Relaxed structures: P-62m TaN(11-20) on I4/mmm Ba2ZrO4(001)

2 cells of TaN(11-20) on 3 of Ba2ZrO4(001), with [0001] along [1-10]; the film is strained by +1.8% and −1.4% in the plane and +0.3% along its normal. The learned potential PET-MAD placed the film on the substrate, for up to three pairs of terminations. DFT then relaxed up to 6 Å on each side of the interface, with the rest of the substrate held and the rest of the film rigid, and the same atoms of each slab alone.

The interface (18 Ba, 30 N, 36 O, 30 Ta and 9 Zr atoms), relaxed in r2SCAN+rVV10:
123
Lattice="4.1816 4.1816 0 -8.3632 4.1816 0 0 0 44.8" pbc="T T F"
O -4.193 4.186 6.644
O -0.012 4.186 6.644
O 4.17 4.186 6.644
Ba -2.087 2.093 6.763
Ba 2.094 2.093 6.763
Ba -2.087 6.275 6.763
Zr -0.003 0.002 8.709
O -0.007 2.093 8.714
O -6.277 4.179 8.712
Zr -4.185 4.184 8.709
O -2.095 4.179 8.712
Zr -0.003 4.184 8.709
O 2.086 4.179 8.712
O -4.188 6.275 8.714
O -0.007 6.275 8.714
Ba -2.094 2.091 10.717
Ba 2.088 2.091 10.717
Ba -2.094 6.273 10.717
O -0.006 0.008 10.859
O -4.187 4.19 10.859
O -0.005 4.19 10.859
O -2.091 2.091 13.322
O 2.091 2.091 13.322
O -2.091 6.272 13.322
Ba 0 0 13.458
Ba -4.182 4.182 13.458
Ba 0 4.182 13.458
O -4.182 2.091 15.441
Zr -2.091 2.091 15.441
O 0 2.091 15.441
Zr 2.091 2.091 15.441
O -6.272 4.182 15.441
O -2.091 4.182 15.441
O 2.091 4.182 15.441
O -4.182 6.272 15.441
Zr -2.091 6.272 15.441
Ba 0 0 17.423
Ba -4.182 4.182 17.423
Ba 0 4.182 17.423
O -2.091 2.091 17.559
O 2.091 2.091 17.559
O -2.091 6.272 17.559
O -4.217 4.211 20.039
O -0.032 0.03 20.061
O -0.026 4.211 20.055
Ba -2.106 2.103 20.18
Ba 2.071 2.109 20.181
Ba -2.109 6.29 20.184
Zr -0.03 0.028 22.193
O -4.215 2.112 22.179
O -0.031 2.118 22.152
O -6.31 4.206 22.183
Zr -4.207 4.204 22.181
O -2.114 4.212 22.173
Zr -0.021 4.199 22.188
O 2.061 4.21 22.155
O -4.209 6.308 22.177
Ba -2.12 2.118 24.142
Ba 2.09 2.091 24.137
O -4.228 4.239 24.208
Ba -2.094 6.267 24.163
O -0.12 0.11 24.292
O -0.015 4.188 24.283
N -4.114 2.065 26.581
N -2.075 4.103 26.581
N -6.517 4.483 26.584
N -4.494 6.508 26.585
N -0.123 2.196 26.951
N 1.975 4.294 26.951
Ta -0.083 0.071 27.305
Ta -0.15 4.322 27.316
Ta -2.238 2.228 27.51
Ta 1.991 2.179 27.514
Ta -5.333 3.26 27.527
Ta -3.271 5.321 27.526
N -1.337 3.444 29.092
N -7.272 5.142 29.091
N 0.729 5.51 29.092
N -5.157 7.259 29.092
N -5.354 3.244 29.572
N -3.256 5.343 29.571
Ta -0.122 2.203 30.108
Ta -3.251 3.246 30.114
Ta 1.967 4.293 30.108
Ta -5.358 5.34 30.114
Ta -1.154 5.331 30.101
Ta -3.275 7.439 30.1
N -2.035 4.131 31.679
N -6.575 4.457 31.679
N 0.055 6.222 31.679
N -4.484 6.548 31.679
N -0.123 2.202 32.157
N 1.968 4.293 32.157
Ta -0.121 0.109 32.708
Ta -2.217 2.206 32.709
Ta 1.97 2.2 32.708
Ta -5.35 3.25 32.729
Ta -0.126 4.296 32.709
Ta -3.259 5.341 32.729
N -1.317 3.395 34.32
N -7.296 5.194 34.322
N 0.774 5.486 34.32
N -5.205 7.285 34.322
N -5.354 3.251 34.721
N -3.263 5.341 34.721
Ta -3.266 3.253 35.277
Ta -5.348 5.337 35.281
Ta -1.175 5.344 35.277
Ta -3.257 7.428 35.281
Ta -0.126 2.207 35.45
Ta 1.965 4.298 35.45
N -4.241 2.138 36.869
N -2.15 4.229 36.869
N -6.461 4.356 36.88
N -4.37 6.447 36.88
Ta -0.116 0.107 37.716
Ta -2.217 2.206 37.706
Ta 1.975 2.198 37.716
Ta -0.126 4.296 37.706
N -0.117 2.2 37.835
N 1.974 4.29 37.835
Ta -5.344 3.242 38.089
Ta -3.254 5.333 38.089

The strained slab of P-62m TaN(11-20) alone (30 N and 30 Ta atoms), relaxed in r2SCAN+rVV10:
60
Lattice="4.1816 4.1816 0 -8.3632 4.1816 0 0 0 25.6" pbc="T T F"
N -2.098 4.17 7.052
N -6.619 4.507 7.052
N -0.007 6.261 7.052
N -4.528 6.598 7.052
N -0.177 2.248 7.442
N 1.914 4.339 7.442
Ta -0.146 0.126 7.888
Ta 1.944 2.216 7.888
Ta -2.297 2.28 7.888
Ta -0.206 4.371 7.888
Ta -5.404 3.293 7.959
Ta -3.313 5.384 7.959
N -1.405 3.479 9.557
N -7.313 5.199 9.557
N 0.686 5.569 9.557
N -5.223 7.289 9.557
N -5.405 3.293 10.013
N -3.314 5.384 10.013
Ta -0.178 2.248 10.567
Ta -3.306 3.292 10.566
Ta 1.913 4.338 10.567
Ta -5.413 5.385 10.565
Ta -1.215 5.383 10.566
Ta -3.322 7.476 10.565
N -2.09 4.175 12.137
N -6.629 4.502 12.137
N 0.001 6.266 12.137
N -4.538 6.593 12.137
N -0.178 2.247 12.615
N 1.913 4.337 12.615
Ta -0.175 0.154 13.166
Ta 1.916 2.244 13.166
Ta -2.271 2.25 13.167
Ta -5.404 3.294 13.187
Ta -0.18 4.341 13.167
Ta -3.313 5.385 13.187
N 1.014 1.057 14.78
N 3.104 3.148 14.78
N -1.371 3.44 14.778
N 0.719 5.531 14.778
N -5.408 3.295 15.179
N -3.317 5.386 15.179
Ta -3.32 3.298 15.735
Ta -5.402 5.382 15.739
Ta -1.229 5.389 15.735
Ta -3.312 7.473 15.739
Ta -0.18 2.252 15.908
Ta 1.91 4.342 15.908
N -4.295 2.182 17.327
N -2.205 4.273 17.327
N -6.515 4.401 17.338
N -4.424 6.492 17.338
Ta -0.17 0.151 18.174
Ta 1.92 2.242 18.174
Ta -2.271 2.25 18.164
Ta -0.18 4.341 18.164
N -0.171 2.244 18.293
N 1.92 4.335 18.293
Ta -5.399 3.286 18.547
Ta -3.308 5.377 18.547
